Relaxed structures: amorphous Fe68B27Co5

A learned potential made each cell by melting and quenching, and DFT then relaxed it at 0 K.

A cell of the glass, with its volume free (27 B, 5 Co and 68 Fe atoms), relaxed in r2SCAN:
100
Lattice="10.0037 0 0 0 10.0037 0 0 0 10.0037" pbc="T T T"
Fe 9.998 4.731 0.051
Fe 3.325 7.473 0.285
B 0.884 7.204 0.609
Co 7.241 5.384 0.766
Co 8.289 2.947 0.981
Fe 4.771 9.32 1.125
Fe 6.579 1.115 1.226
Fe 0.579 1.17 1.169
Fe 1.949 5.529 1.217
Fe 3.923 3.478 1.34
Fe 7.467 8.369 1.25
B 3.996 5.633 1.395
Fe 9.846 8.762 1.392
Fe 5.578 6.861 1.641
B 6.233 3.283 1.679
Fe 2.303 9.05 1.771
Fe 2.918 1.265 1.918
Fe 1.332 3.379 1.942
Fe 9.262 6.348 1.868
B 9.498 4.253 2.02
Fe 8.477 0.548 2.396
B 7.332 6.58 2.614
B 7.271 2.36 2.79
Fe 1.276 7.269 2.774
Fe 5.025 1.911 2.977
Fe 3.796 7.229 3.031
Fe 6.143 9.272 3.006
Fe 7.731 4.454 3.056
Fe 5.275 4.773 3.086
B 3.982 9.727 3.148
B 1.377 1.88 3.297
B 2.947 2.863 3.32
Fe 2.874 4.973 3.398
Fe 0.712 9.882 3.414
Fe 9.408 2.627 3.491
Fe 8.472 8.253 3.577
Fe 0.426 5.199 3.675
B 6.892 0.93 3.922
B 8.369 6.196 4.011
Fe 6.05 6.912 4.249
B 4.746 8.612 4.293
B 2.153 6.603 4.556
Fe 2.637 8.711 4.577
Fe 2.764 1.14 4.701
Fe 8.798 0.4 4.801
Fe 6.925 2.767 4.812
B 0.636 1.396 4.893
Fe 4.999 0.609 4.986
Fe 1.501 3.292 4.975
Fe 4.298 3.294 5.014
Fe 0.182 7.341 4.954
Fe 6.737 8.957 5.31
Fe 8.858 4.638 5.407
Fe 6.347 4.86 5.517
Fe 3.91 5.762 5.561
Fe 7.826 6.843 5.966
B 8.713 8.769 6.002
Fe 0.795 9.53 6.016
Fe 1.328 5.373 6.135
Fe 9.292 2.381 6.194
Fe 4.659 8.187 6.231
Fe 7.208 1.037 6.388
B 5.772 6.517 6.559
Fe 2.207 7.556 6.655
B 5.558 9.923 6.838
Fe 3.223 9.98 6.874
Fe 5.127 2.077 7.133
Fe 2.902 3.413 7.081
B 0.76 3.47 7.122
Co 1.405 1.472 7.304
Fe 7.354 3.462 7.26
Fe 9.663 7.464 7.314
B 2.909 5.523 7.481
Co 9.2 0.216 7.576
Fe 4.976 4.63 7.553
Fe 9.375 4.972 7.751
Fe 7.224 8.81 7.795
Fe 4.315 6.878 8.125
B 3.336 1.61 8.23
B 1.503 4.577 8.233
Fe 7.021 5.81 8.243
B 2.862 8.435 8.415
Fe 4.762 9.474 8.617
Co 9.469 2.556 8.674
Fe 1.513 6.543 8.744
Fe 7.04 1.516 8.785
B 4.113 3.07 8.807
B 0.561 0.908 9.07
Fe 0.818 8.816 9.068
B 8.053 4.027 9.213
Fe 3.351 4.869 9.417
Fe 1.964 2.736 9.535
Fe 6.119 7.613 9.528
Fe 2.598 0.225 9.589
Fe 5.972 3.666 9.613
Fe 8.858 7.132 9.552
B 5.207 5.729 9.82
B 6.515 9.668 9.769
Fe 8.643 0.194 9.892
Fe 4.617 1.481 9.981

A cell of the glass, with its volume free (27 B, 5 Co and 68 Fe atoms), relaxed in r2SCAN:
100
Lattice="10.0038 0 0 0 10.0038 0 0 0 10.0038" pbc="T T T"
Fe 8.53 0.327 0.231
Fe 4.631 9.233 0.239
Fe 0.746 9.353 0.359
Fe 1.965 2.995 0.68
Fe 4.257 4.196 0.68
Fe 2.883 7.901 0.741
Fe 2.072 5.455 0.792
Fe 6.831 4.787 0.973
Fe 4.905 6.495 1.037
B 0.98 7.315 1.035
Fe 8.034 2.507 1.074
Fe 9.795 4.071 1.141
Co 2.621 0.575 1.201
Fe 6.802 8.921 1.331
B 8.546 5.794 1.54
Fe 9.009 7.969 1.601
B 3.744 2.313 1.659
Fe 0.473 1.537 1.771
Fe 4.867 0.657 2.043
B 6.947 0.966 1.979
Fe 5.816 2.83 2.172
B 3.381 9.129 2.393
Fe 0.233 6.148 2.647
Fe 7.138 6.657 2.689
Fe 5.106 8.058 2.742
Fe 1.354 8.519 2.716
Fe 8.821 0.25 2.834
B 2.207 2.149 2.792
B 9.206 2.726 2.93
Co 3.373 3.752 3.003
Fe 5.365 5.104 3.004
Fe 3.055 6.094 3.044
Fe 8.027 4.417 3.089
B 7.666 8.594 3.204
Fe 0.915 3.955 3.427
B 4.321 9.819 3.748
Fe 6.364 0.059 3.831
Co 2.412 0.438 3.76
Fe 7.524 2.125 4.033
Fe 9.39 7.93 4.124
B 6.26 3.718 4.229
Fe 4.715 2.134 4.325
B 0.424 9.762 4.303
B 5.052 6.636 4.374
Fe 3.392 8.015 4.421
Fe 0.147 1.741 4.563
B 2.465 4.612 4.648
B 9.036 3.499 4.688
Fe 6.658 7.901 4.786
Fe 9.191 5.62 4.906
B 1.396 8.442 4.894
Fe 1.484 6.345 4.975
Fe 2.355 2.614 5.215
Fe 6.812 5.607 5.226
Fe 4.489 4.624 5.285
Fe 8.412 9.812 5.405
B 8.326 7.294 5.767
Fe 4.201 9.821 5.759
Fe 6.305 1.189 5.997
Fe 1.693 0.241 6.074
B 6.246 9.234 6.174
Fe 0.369 3.977 6.317
Fe 6.365 3.414 6.396
B 8.236 4.405 6.45
Fe 4.866 7.283 6.451
B 0.606 1.924 6.596
Fe 8.565 2.255 6.629
Fe 0.104 8.132 6.578
Fe 2.498 7.883 6.713
Fe 4.078 1.914 6.845
Co 2.656 4.689 6.773
B 1.216 6.158 7.114
Fe 7.234 7.877 7.338
Fe 9.097 6.143 7.445
Fe 6.491 5.519 7.627
Fe 7.671 0.242 7.8
Fe 5.198 9.751 7.944
Fe 0.22 0.279 7.982
B 5.967 1.846 7.972
Fe 2.014 2.42 7.965
Fe 4.524 3.931 7.967
Fe 2.728 9.954 8.399
Fe 8.364 4.155 8.643
B 3.565 8.131 8.554
Fe 0.931 4.681 8.68
Fe 3.405 6.033 8.672
B 7.765 2.074 8.84
Fe 1.363 7.448 8.811
Fe 5.393 7.404 8.925
Fe 8.99 8.336 8.928
B 2.824 4.03 9.13
Fe 9.86 2.369 9.209
B 6.817 8.939 9.24
Co 6.226 3.321 9.372
B 5.461 5.346 9.369
Fe 4.007 1.869 9.523
B 1.537 1.211 9.629
Fe 7.429 6.751 9.836
Fe 6.28 1.003 9.932
Fe 9.702 6.17 9.976

A cell of the glass, with its volume free (27 B, 5 Co and 68 Fe atoms), relaxed in r2SCAN:
100
Lattice="10.0031 0 0 0 10.0031 0 0 0 10.0031" pbc="T T T"
Fe 9.183 8.302 0.189
B 4.235 1.463 0.37
Fe 7.885 2.54 0.47
Fe 5.607 5.654 0.545
B 2.039 4.522 0.804
Fe 2.729 8.182 0.831
Fe 2.369 2.399 0.926
Fe 9.968 4.26 0.986
B 7.425 9.028 1.189
Fe 0.921 9.875 1.24
Fe 6.059 0.592 1.417
B 9.541 6.412 1.525
B 3.98 6.592 1.508
Fe 5.48 3.153 1.624
Fe 7.608 4.756 1.623
B 0.718 7.828 1.561
Fe 5.486 8.164 1.624
Fe 8.661 0.749 1.656
Fe 7.575 7.083 1.823
Fe 3.664 0.157 1.854
Fe 1.741 6.156 2.106
Fe 3.594 4.634 2.171
Fe 0.414 2.287 2.259
B 8.503 3.019 2.363
B 2.015 0.973 2.546
B 1.588 4.019 2.513
B 7.131 1.952 2.551
Fe 9.106 8.735 2.701
Fe 5.527 5.703 2.947
B 5.05 9.429 3.25
Fe 9.441 4.594 3.341
Fe 3.848 7.591 3.369
Fe 2.998 2.525 3.479
Fe 5.312 1.546 3.632
B 7.608 5.811 3.564
Fe 7.138 9.939 3.56
B 4.787 3.712 3.681
Fe 1.412 8.232 3.675
Co 9.553 6.818 3.849
Fe 0.584 0.607 3.942
Fe 6.941 3.75 3.913
Fe 8.646 1.908 4.091
Fe 6.682 7.704 4.103
Fe 3.115 0.007 4.224
Fe 0.913 3.23 4.496
Fe 2.022 5.661 4.485
B 6.399 5.76 4.849
B 5.469 3.037 5.223
Fe 8.962 9.095 5.212
Fe 5.028 8.981 5.345
B 0.22 5.293 5.418
Fe 4.44 6.219 5.373
Fe 6.958 1.457 5.723
Fe 3.556 3.886 5.68
Fe 8.268 6.031 5.659
Co 2.828 7.855 5.698
Fe 2.094 1.662 5.772
Fe 8.868 3.673 5.812
Fe 4.389 1.407 5.854
B 7.02 9.181 5.886
Fe 1.219 9.456 5.978
Co 0.452 7.317 6.164
Fe 9.748 1.465 6.425
Fe 6.54 4.417 6.399
Co 1.351 3.938 6.591
Fe 6.234 7.205 6.555
B 8.041 0.119 7.052
Fe 3.347 9.843 7.135
Fe 2.297 6.048 7.193
Fe 5.923 0.032 7.539
Fe 5.045 2.942 7.455
Fe 8.203 8.003 7.481
B 1.436 0.637 7.648
Fe 9.765 5.56 7.581
B 9.767 3.299 7.691
B 8.154 4.354 7.719
B 3.196 4.28 7.842
B 7.27 5.919 7.783
Fe 4.215 7.734 7.78
Fe 7.857 2.176 7.886
Fe 4.94 5.465 7.932
Fe 2.608 2.308 7.977
Fe 9.734 9.686 8.224
Fe 1.868 8.312 8.349
B 9.934 7.48 8.38
B 4.275 1.187 8.452
Fe 1.359 4.128 8.945
Fe 6.67 4.134 9.141
B 9.031 3.796 9.175
Fe 6.575 7.685 9.289
Fe 7.651 0.135 9.372
Fe 0.177 1.825 9.398
Co 5.904 1.827 9.387
Fe 2.436 0.414 9.483
Fe 3.163 5.875 9.59
Fe 8.398 5.95 9.603
Fe 4.715 9.451 9.56
Fe 4.053 3.611 9.696
Fe 0.89 6.393 9.826
B 4.534 7.369 9.921

A cell of the glass, with its volume free (27 B, 5 Co and 68 Fe atoms), relaxed in r2SCAN:
100
Lattice="10.01 0 0 0 10.01 0 0 0 10.01" pbc="T T T"
Fe 7.663 3.652 0.091
Fe 0.831 6.431 0.107
Fe 6.551 8.597 0.136
Fe 3.12 2.16 0.295
Fe 9.03 1.701 0.413
B 5.182 1.967 0.424
B 4.546 8.43 0.389
Fe 5.285 4.089 0.463
Fe 6.854 6.101 0.656
Fe 0.543 3.678 0.8
Fe 2.8 4.601 0.844
B 9.591 9.74 0.93
B 7.862 0.028 1.021
Fe 2.948 7.028 1.169
Fe 2.953 9.381 1.325
Fe 1.208 0.985 1.377
Fe 9.038 5.489 1.43
Fe 8.553 8.025 1.482
Fe 5.099 0.257 1.583
Fe 6.85 1.977 1.728
B 8.646 3.419 1.927
B 2.13 2.765 2.115
B 9.911 2.357 2.347
Fe 4.417 2.871 2.254
Fe 5.396 7.61 2.256
Fe 0.814 8.139 2.301
Fe 6.87 4.341 2.497
Fe 4.365 5.422 2.611
Fe 9.112 0.425 2.763
Fe 1.567 5.639 2.769
Fe 6.924 9.448 2.807
B 9.571 6.59 3.025
Fe 3.234 1.082 3.068
B 1.88 9.659 3.14
Fe 7.428 6.482 3.215
Co 2.996 7.675 3.521
Fe 9.696 4.25 3.64
Fe 7.939 2.311 3.753
Fe 5.665 1.312 3.903
Fe 1.009 1.696 3.914
Fe 8.784 8.31 3.947
Fe 2.634 3.575 3.985
B 0.482 9.461 4.128
Fe 5.373 3.735 4.246
B 6.608 8.056 4.278
Fe 4.718 9.12 4.283
B 8.934 5.984 4.546
Fe 5.407 6.322 4.692
Fe 0.75 6.995 4.796
B 1.338 4.959 4.943
Fe 3.179 5.775 4.948
B 9.41 0.631 4.957
Fe 2.227 9.408 5.245
B 0.797 3.335 5.312
Fe 7.44 4.546 5.273
Fe 7.431 9.936 5.277
Fe 3.589 1.616 5.438
B 3.665 7.69 5.572
Fe 8.981 2.581 5.661
B 5.387 0.326 5.836
Co 7.899 7.084 5.801
Fe 6.444 2.182 6.109
Co 9.844 8.943 6.079
Co 1.074 1.385 6.283
Fe 9.749 5.031 6.326
Fe 5.822 8.145 6.25
Fe 4.747 4.185 6.424
Fe 2.32 3.883 6.532
B 6.275 5.933 6.551
B 8.02 8.734 7.032
Fe 3.849 9.236 6.972
Fe 1.914 6.956 7.125
B 4.799 1.127 7.228
B 7.883 5.499 7.178
Fe 8.86 0.83 7.311
B 0.288 3.058 7.273
Fe 4.346 6.511 7.317
Fe 8 3.138 7.732
Fe 9.544 7.19 7.723
Fe 1.378 9.504 7.698
Fe 6.42 9.846 7.706
Fe 2.979 1.878 7.845
Fe 7.01 7.21 8.224
Fe 6.254 4.887 8.379
Fe 5.426 2.617 8.459
B 5.113 8.274 8.548
Fe 3.663 4.317 8.576
Fe 1.224 4.645 8.559
Fe 0.839 1.654 8.89
Fe 8.841 5.276 8.943
B 9.605 3.315 8.996
Fe 3.027 8.176 8.991
B 2.729 6.108 9.127
Fe 8.678 9.198 9.057
Fe 4.494 0.27 9.237
B 2.37 0.298 9.474
Fe 6.891 1.099 9.537
Co 4.754 6.427 9.745
B 8.604 7.116 9.731
Fe 0.948 8.804 9.926
